Relaxed structures: amorphous C38N36Si26 at 2.742 g/cm³

A learned potential made each cell by melting and quenching, and DFT then relaxed it at 0 K.

A cell of the glass, at a fixed density (C38N36Si26), relaxed in r2SCAN+rVV10:
100
Lattice="10.0793 0 0 0 10.0793 0 0 0 10.0793" pbc="T T T"
Si 0.651 5.81 0.064
N 1.566 7.307 0.238
N 3.4 9.235 0.151
C 0.818 2.118 0.269
C 9.263 0.376 0.461
N 4.421 6.575 0.466
Si 3.387 5.181 0.59
Si 1.88 9.853 0.804
C 6.673 0.332 1.076
N 7.454 6.742 1.145
C 0.971 8.254 1.063
N 6.494 3.606 1.282
N 5.43 0.924 1.436
Si 4.255 9.776 1.548
Si 5.705 6.889 1.598
C 8.882 0.783 1.734
C 0.547 2.376 1.654
N 10.075 5.464 1.671
N 9.927 8.137 1.682
C 7.619 0.401 2.134
N 2.775 0.497 2.108
Si 8.98 6.775 2.073
Si 5.577 2.543 2.166
N 2.731 5.43 2.249
N 5.166 8.412 2.314
N 3.947 3.009 2.39
N 1.39 3.195 2.413
C 9.72 1.658 2.512
Si 2.597 2.063 2.825
Si 1.131 4.815 2.814
C 5.571 5.521 2.919
Si 3.908 4.59 3.106
C 7.281 0.127 3.527
N 8.843 6.815 3.806
Si 5.92 8.975 3.757
C 9.493 1.881 3.894
N 5.975 2.69 3.904
N 6.314 5.354 4.011
N 1.397 8.093 4.118
N 4.826 0.088 4.441
C 2.257 8.818 4.409
N 2.343 1.56 4.494
Si 6.18 1.182 4.568
C 1.01 5.239 4.702
Si 8.544 0.599 4.822
N 3.886 4.447 4.816
Si 7.474 6.476 4.758
Si 0.244 6.886 4.758
Si 5.557 3.984 4.939
N 6.425 7.841 4.927
Si 3.247 0.201 4.982
C 0.151 2.519 5
C 1.406 2.149 5.373
N 9.643 9.683 5.559
Si 2.548 5.1 5.768
N 7.187 1.138 5.952
C 9.621 3.406 6.117
N 7.803 5.883 6.326
N 10.01 7.534 6.339
C 0.36 4.631 6.367
N 6.125 3.732 6.491
N 2.501 6.54 6.542
Si 5.878 7.851 6.543
C 9.9 8.903 6.54
N 3.337 0.53 6.708
N 4.34 8.615 6.728
C 1.801 2.415 6.795
Si 7.201 2.464 7.049
N 8.71 3.188 6.985
C 1.757 3.96 7.056
N 5.226 6.347 7.058
C 3.1 1.784 7.163
Si 6.472 5.238 7.26
Si 9.263 6.274 7.32
C 4.297 9.837 7.288
Si 3.685 7.101 7.46
C 6.852 8.49 7.927
C 9.986 9.431 7.935
C 1.091 1.779 8.028
C 3.985 2.318 8.074
C 5.248 0.266 8.178
C 8.086 7.759 8.322
C 0.535 0.562 8.44
C 5.216 1.643 8.379
N 6.387 2.354 8.671
C 2.09 3.887 8.674
C 8.97 8.886 8.73
C 6.33 9.511 8.693
C 3.548 3.448 8.777
N 6.833 5.101 8.933
C 1.298 2.673 9.135
N 9.466 5.796 9.051
Si 7.867 6.363 9.543
N 2.034 4.985 9.606
N 4.328 4.002 9.702
Si 3.255 7.617 9.702
Si 6.142 3.755 9.757
C 8.432 9.674 9.783
C 0.46 0.727 9.939
C 7.039 9.85 9.933

A cell of the glass, at a fixed density (C38N36Si26), relaxed in r2SCAN+rVV10:
100
Lattice="10.0793 0 0 0 10.0793 0 0 0 10.0793" pbc="T T T"
Si 7.427 3.455 0.123
Si 3.429 5.079 0.109
Si 2.241 2.728 0.218
C 6.494 7.195 0.222
N 8.563 0.556 0.423
N 1.086 9.075 0.44
N 3.764 2.043 0.541
Si 9.319 9.044 0.464
Si 9.396 2.066 0.596
N 6.254 2.251 0.663
N 6.699 4.876 0.799
N 2.013 5.954 0.901
Si 6.893 0.618 0.985
C 7.293 7.281 1.325
C 1.986 8.51 1.397
N 1.563 3.706 1.515
Si 4.841 2.811 1.586
N 4.167 4.41 1.581
C 2.324 7.194 1.603
N 8.105 8.395 1.645
C 1.375 5.015 1.695
Si 6.96 5.632 2.348
N 2.557 9.492 2.285
C 9.776 2.66 2.377
C 1.141 2.798 2.575
N 6.983 0.543 2.718
C 0.781 5.425 2.947
C 2.87 6.751 2.939
C 9.134 3.671 3.021
C 7.75 4.128 3.109
Si 4.091 5.285 3.055
N 4.909 2.208 3.184
Si 7.767 9.129 3.178
N 1.974 2.287 3.349
N 5.583 6.028 3.399
C 3.195 9.178 3.356
C 1.584 6.347 3.56
C 9.876 4.718 3.735
N 9.318 9.363 3.82
Si 6.475 1.767 3.89
C 3.416 7.776 3.88
Si 3.487 2.6 4.077
C 7.193 3.475 4.308
N 6.742 8.297 4.324
N 3.567 4.301 4.428
C 9.867 0.05 4.589
Si 5.22 7.318 4.569
C 1.365 6.921 4.827
C 9.579 5.244 4.994
Si 3.559 9.944 5.025
C 2.431 7.798 5.085
N 0.412 0.79 5.303
N 6.788 0.942 5.366
N 3.566 1.484 5.398
C 0.168 6.438 5.466
C 7.256 3.964 5.596
Si 6.549 9.358 5.658
N 4.874 8.968 5.809
C 8.437 4.924 5.909
Si 3.818 4.857 6.041
N 4.675 6.377 6.081
N 2.635 8.823 6.059
C 9.549 7.018 6.532
C 8.427 6.158 6.728
Si 0.386 1.296 6.934
N 4.394 3.486 6.928
C 3.94 8.596 6.922
Si 7.403 1.078 7.049
Si 3.303 2.023 7.017
N 2.418 5.333 6.99
N 1.64 2.542 7.095
N 7.487 9.407 7.093
N 8.886 1.996 7.239
Si 6.086 3.334 7.179
C 4.059 7.123 7.253
C 2.58 6.596 7.515
Si 8.841 3.744 7.56
C 7.537 6.427 7.76
N 6.073 1.735 7.924
Si 1.5 4.11 7.904
Si 0.278 8.142 7.88
N 0.645 9.925 7.871
N 1.754 7.332 8.157
C 4.142 9.445 8.182
Si 7.575 8.149 8.256
C 3.439 0.682 8.382
C 7.225 4.074 8.445
N 10.063 4.404 8.41
C 4.869 6.916 8.518
C 7.048 5.495 8.611
C 5.903 7.911 9.086
N 9.073 8.211 9.093
C 5.139 9.133 9.124
N 2.6 3.963 9.225
Si 1.594 0.241 9.259
Si 4.894 1.438 9.385
C 4.798 5.851 9.351
C 6.246 5.794 9.884
N 0.931 1.712 9.987
N 5.579 10.063 10.053

A cell of the glass, at a fixed density (C38N36Si26), relaxed in r2SCAN+rVV10:
100
Lattice="10.0793 0 0 0 10.0793 0 0 0 10.0793" pbc="T T T"
C 8.29 5.611 0.006
N 6.75 0.424 0.138
C 8.947 3.296 0.05
C 8.748 6.979 0.09
N 5.39 7.988 0.154
C 9.403 4.755 0.278
C 3.14 5.677 0.32
C 5.871 5.625 0.428
C 6.036 2.8 0.469
C 4.507 4.907 0.456
C 10.06 6.932 0.511
C 0.508 5.517 0.554
C 5.911 1.442 0.668
C 10.028 2.503 0.724
C 1.942 5.062 0.731
C 4.819 3.583 0.802
Si 7.889 9.408 0.981
Si 2.205 3.253 1.143
Si 0.601 8.563 1.083
N 3.557 9.621 1.477
N 3.888 2.783 1.624
Si 4.46 0.997 1.701
N 6.168 6.091 1.849
N 9.436 9.623 1.771
Si 5.707 7.741 1.919
C 0.107 2.261 2.057
N 6.865 8.912 2.292
N 1.611 8.044 2.43
N 1.409 2.567 2.487
Si 3.109 8.743 2.941
Si 9.475 0.847 2.967
N 7.786 1.206 3.25
Si 6.714 5.215 3.286
N 4.579 7.861 3.254
N 5.034 0.857 3.353
Si 4.318 3.26 3.44
N 8.289 4.405 3.424
N 3.718 4.838 3.418
Si 6.577 0.001 3.502
N 5.991 3.599 3.553
Si 0.87 7.112 3.729
Si 7.558 2.838 3.891
C 2.98 5.616 3.956
Si 1.475 2.409 4.172
Si 9.705 5.041 4.227
N 0.5 0.925 4.363
N 3.209 2.349 4.44
N 2.775 9.62 4.361
N 2.305 6.474 4.482
N 6.614 6.393 4.601
Si 3.891 0.793 4.673
Si 5.478 7.706 4.772
N 0.632 3.723 4.903
N 0.354 8.227 4.986
N 6.4 9.222 4.989
Si 1.247 9.697 5.225
C 7.96 2.531 5.654
N 9.224 5.821 5.678
Si 7.612 6.287 6.092
N 4.45 0.445 6.242
C 6.726 2.024 6.216
Si 6.146 0.242 6.33
C 0.265 3.411 6.268
C 4.287 7.13 6.313
Si 9.831 7.324 6.351
C 8.943 3.06 6.489
C 4.076 5.674 6.671
N 8.249 7.649 6.905
N 1.77 9.977 6.91
C 5.15 4.845 6.952
N 3.489 7.882 7.015
C 2.797 5.274 7.102
C 2.614 3.873 7.242
Si 3.415 9.683 7.244
N 3.651 3.016 7.328
C 1.208 3.348 7.327
C 4.904 3.49 7.306
C 6.342 5.662 7.297
C 6.203 2.728 7.428
N 0.802 7.55 7.694
C 8.514 3.098 7.819
N 6.487 9.429 7.776
Si 2.285 6.814 8
N 9.307 9.959 7.982
Si 8.104 8.845 8.105
Si 0.716 9.324 8.191
C 7.194 3.111 8.309
C 6.073 6.476 8.329
C 0.724 2.986 8.638
C 9.431 3.171 8.778
N 3.989 9.739 8.871
Si 5.666 9.49 9.242
C 5.747 6.811 9.567
N 2.977 6.949 9.632
N 8.102 8.223 9.825
N 1.461 9.263 9.799
C 1.154 2.599 9.929
C 7.221 3.461 9.852
Si 3.111 8.787 10.032
C 7.11 4.914 10.074

A cell of the glass, at a fixed density (C38N36Si26), relaxed in r2SCAN+rVV10:
100
Lattice="10.0793 0 0 0 10.0793 0 0 0 10.0793" pbc="T T T"
N 6.491 0.454 0.157
N 0.133 7.074 0.728
C 6.69 8.225 0.672
Si 2.573 4.841 0.846
N 3.708 3.628 1.006
C 6.368 9.567 1.025
Si 0.47 8.74 1.111
N 0.938 4.302 1.152
Si 5.972 6.622 1.311
Si 0.188 2.766 1.442
Si 7.404 3.677 1.482
Si 3.201 7.73 1.505
Si 2.456 0.743 1.6
Si 0.717 5.866 1.81
N 2.132 9.1 1.758
N 2.405 6.223 1.864
N 6.233 2.523 2.069
N 9.164 9.053 2.088
N 6.788 5.264 2.167
N 3.938 1.307 2.308
N 1.144 1.631 2.344
Si 4.582 2.948 2.259
N 8.803 3.046 2.33
N 4.743 7.394 2.344
C 6.152 9.97 2.433
C 6.262 1.328 2.936
C 8.395 8.598 2.991
C 4.877 0.614 3.124
N 9.814 5.662 3.166
C 6.949 9.057 3.364
N 4.851 4.025 3.617
Si 6.362 4.935 3.848
C 9.361 6.565 3.807
Si 5.462 7.853 3.907
Si 1.442 2.038 4.041
Si 8.491 2.702 4.023
C 7.128 1.338 4.184
N 2.19 3.487 4.182
C 8.823 7.683 4.207
N 1.231 8.546 4.287
C 7.558 10.019 4.341
C 1.831 9.513 4.513
C 4.238 0.269 4.576
Si 3.573 4.074 4.681
C 2.592 0.591 4.795
N 7.69 4.13 4.787
N 5.88 6.354 4.795
N 9.931 2.108 4.856
N 4.444 8.847 4.936
C 8.389 9.636 5.335
C 6.358 1.276 5.517
N 2.689 6.733 5.514
C 8.867 8.344 5.46
C 4.947 1.11 5.636
C 1.668 6.131 5.836
N 0.671 5.424 5.943
C 4.236 4.483 6.274
Si 3.616 8.008 6.279
Si 5.501 5.83 6.442
Si 9.696 1.74 6.546
Si 8.18 4.476 6.465
C 8.397 0.292 6.603
Si 2.586 0.686 6.729
C 7.07 0.939 6.68
C 9.171 8.132 6.844
C 4.317 1.346 6.852
C 9.718 5.579 6.974
N 8.803 3.032 7.275
C 3.618 4.089 7.343
N 4.659 7.061 7.349
N 2.737 9.131 7.283
N 1.087 1.309 7.438
N 6.817 5.146 7.351
C 9.824 7.031 7.504
C 8.552 9.193 7.55
C 6.488 0.978 7.908
C 5.19 1.568 8.02
C 1.165 7.03 8.071
C 0.091 4.979 8.433
C 3.024 3.95 8.489
C 1.377 5.756 8.573
Si 2.056 8.486 8.753
C 7.814 9.162 8.759
Si 9.195 3.454 8.931
C 6.99 0.234 9.018
Si 4.101 6.57 8.964
C 2.667 5.311 9.111
Si 6.882 5.356 9.086
Si 0.948 1.055 9.192
N 4.945 2.098 9.159
Si 9.542 6.558 9.298
N 7.859 6.725 9.429
C 7.465 8.061 9.619
N 0.758 9.434 9.561
Si 3.496 2.635 9.671
N 3.361 7.896 9.808
N 9.897 2.178 9.873
N 7.76 4.021 9.857
N 5.416 5.879 9.86
N 2.431 1.334 10.023

A cell of the glass, at a fixed density (C38N36Si26), relaxed in r2SCAN+rVV10:
100
Lattice="10.0793 0 0 0 10.0793 0 0 0 10.0793" pbc="T T T"
Si 7.946 0.983 0.144
C 1.25 9.849 0.136
N 7.477 2.632 0.191
C 9.952 6.366 0.158
C 0.873 8.499 0.287
N 6.86 9.761 0.288
N 1.739 4.864 0.463
C 1.258 6.207 0.531
Si 0.489 1.431 0.683
C 1.831 7.479 0.707
C 3.674 9.205 0.732
C 4.108 6.918 0.821
N 7.032 7.071 0.898
N 5.089 1.715 1.297
N 6.227 4.533 1.337
C 3.124 7.919 1.346
N 9.06 0.953 1.487
Si 6.321 2.78 1.487
Si 7.64 5.57 1.451
Si 6.996 8.61 1.556
N 1.504 2.249 1.756
Si 4.6 0.272 1.893
Si 1.847 3.958 1.859
C 4.425 6.11 1.94
C 5.357 5.148 2.205
N 5.683 9.079 2.538
N 8.421 8.705 2.61
N 3.229 3.613 2.887
C 3.144 7.835 2.871
Si 8.704 0.293 3.05
N 8.362 5.757 2.965
Si 2.57 2.005 3.115
N 1.041 4.797 3.144
C 3.865 6.727 3.146
N 3.389 0.551 3.178
C 6.797 2.764 3.328
N 5.488 4.864 3.539
Si 8.409 7.353 3.677
Si 9.711 5.259 3.908
C 6.253 3.879 4.002
N 7.167 0.479 4.054
Si 3.189 9.223 4.11
N 9.829 0.829 4.248
Si 2.268 4.161 4.214
Si 6.19 9.019 4.169
C 6.707 1.718 4.302
N 9.854 6.929 4.526
N 1.826 2.549 4.632
Si 4.422 5.835 4.632
N 7.142 7.703 4.754
N 4.671 8.989 4.987
Si 0.2 2.408 5.053
N 9.51 4.002 5.16
C 6.091 3.631 5.401
N 2.932 5.21 5.379
C 6.063 2.225 5.545
C 1.882 9.284 5.472
Si 0.192 0.061 5.75
N 5.527 5.895 5.907
Si 9.666 7.302 6.163
C 1.816 8.212 6.172
C 5.653 4.543 6.315
C 5.042 9.322 6.307
Si 6.75 6.937 6.458
N 0.19 1.564 6.58
C 5.209 1.818 6.555
N 9.312 8.961 6.558
N 1.382 7.17 6.743
Si 9.244 4.586 6.826
N 8.528 6.195 6.763
C 4.64 0.529 6.865
Si 2.139 5.532 6.895
C 5.979 8.601 6.944
C 4.622 2.785 7.46
C 4.976 4.121 7.481
N 0.804 4.627 7.484
N 8.488 3.409 7.786
C 3.773 0.649 7.902
Si 9.539 2.034 8.006
Si 8.423 9.293 8.046
C 6.592 9.172 8.098
C 3.571 2.095 8.222
N 6.456 6.377 8.234
N 3.008 5.218 8.283
C 4.405 5.187 8.309
N 8.776 0.709 8.72
C 5.141 6.275 8.722
C 3.473 9.718 8.822
N 2.592 2.514 8.932
Si 1.793 4.069 8.945
N 8.746 8.031 9.122
C 6.008 9.316 9.306
Si 7.62 6.739 9.377
N 0.112 2.709 9.522
Si 8.637 3.671 9.519
C 4.555 8.832 9.53
C 4.554 7.256 9.641
C 2.679 9.816 9.945
C 9.778 7.706 9.96
C 8.796 5.396 10.06

A cell of the glass, at a fixed density (C38N36Si26), relaxed in r2SCAN+rVV10:
100
Lattice="10.0793 0 0 0 10.0793 0 0 0 10.0793" pbc="T T T"
C 9.015 7.632 0.308
N 6.065 3.575 0.524
C 5.202 2.472 0.583
N 4.362 5.991 0.608
N 9.518 8.912 0.618
Si 0.278 5.211 0.7
N 3.281 8.696 0.715
C 3.829 9.975 0.656
Si 9.756 2.042 0.851
N 6.576 7.952 1.018
C 7.807 7.378 1.059
N 0.777 1.03 1.54
N 8.812 4.899 1.553
Si 7.518 3.665 1.721
C 4.371 0.498 1.834
N 1.515 5.873 1.824
C 5.03 1.793 1.851
N 8.433 2.289 2.116
Si 3.39 5.852 2.065
Si 0.183 9.67 2.092
Si 8.206 6.214 2.411
Si 2.991 8.56 2.425
Si 5.763 7.466 2.676
N 4.054 7.301 2.845
N 1.336 8.519 2.778
C 6.357 4.562 2.866
C 3.863 9.992 2.931
C 5.02 2.488 3.039
N 6.603 5.927 2.959
C 5.158 3.939 3.081
Si 0.876 6.911 3.131
C 3.925 4.618 3.247
N 9.238 7.066 3.425
N 9.064 9.832 3.366
Si 8.427 1.33 3.624
N 6.622 8.533 3.707
C 2.897 4.094 4.009
C 4.146 0.399 4.225
C 4.256 1.924 4.195
C 2.89 2.665 4.183
Si 8.38 8.446 4.176
N 1.888 6.376 4.403
N 6.921 1.126 4.519
C 1.883 4.926 4.54
C 1.749 2.055 4.555
Si 5.906 9.783 4.693
C 9.249 2.38 4.992
C 0.607 2.893 5.02
C 0.73 4.36 5.064
C 1.823 0.786 5.252
C 3.176 0.117 5.377
N 8.185 3.332 5.376
C 9.759 5.152 5.522
C 4.531 2.116 5.661
C 8.489 4.608 5.749
Si 2.326 7.325 5.811
Si 6.874 2.27 5.885
N 8.517 8.281 5.881
N 3.251 8.825 5.859
C 0.882 0.792 6.236
C 0.078 2.058 6.194
C 3.723 1.175 6.298
C 5.253 3.165 6.277
N 5.939 9.113 6.316
N 7.715 5.523 6.403
N 3.702 6.561 6.539
Si 9.379 6.728 6.528
N 0.958 7.319 6.841
Si 4.582 8.152 6.843
Si 7.637 9.447 6.987
N 7.508 1.193 7.107
C 0.783 10.026 7.402
N 9.942 2.65 7.48
C 3.493 1.301 7.62
C 4.786 3.394 7.615
Si 3.185 5.529 7.82
N 9.655 9.681 7.814
Si 7.73 5.238 8.124
Si 8.347 2.233 8.232
C 4.213 2.327 8.289
Si 0.901 3.722 8.338
N 4.602 4.618 8.309
N 9.201 6.153 8.274
C 1.848 9.543 8.267
C 2.907 0.365 8.533
N 7.555 3.645 8.47
Si 1.217 7.714 8.518
N 4.86 8.022 8.608
N 7.516 8.937 8.667
N 2.498 6.625 8.976
N 6.692 6.1 9.201
Si 6.421 7.828 9.299
Si 8.902 9.775 9.339
C 9.823 6.762 9.459
C 4.353 1.989 9.649
C 3.645 0.707 9.708
N 8.779 1.362 9.658
Si 5.473 5.011 9.753
Si 3.757 7.398 9.772
N 0.454 3.62 10.04
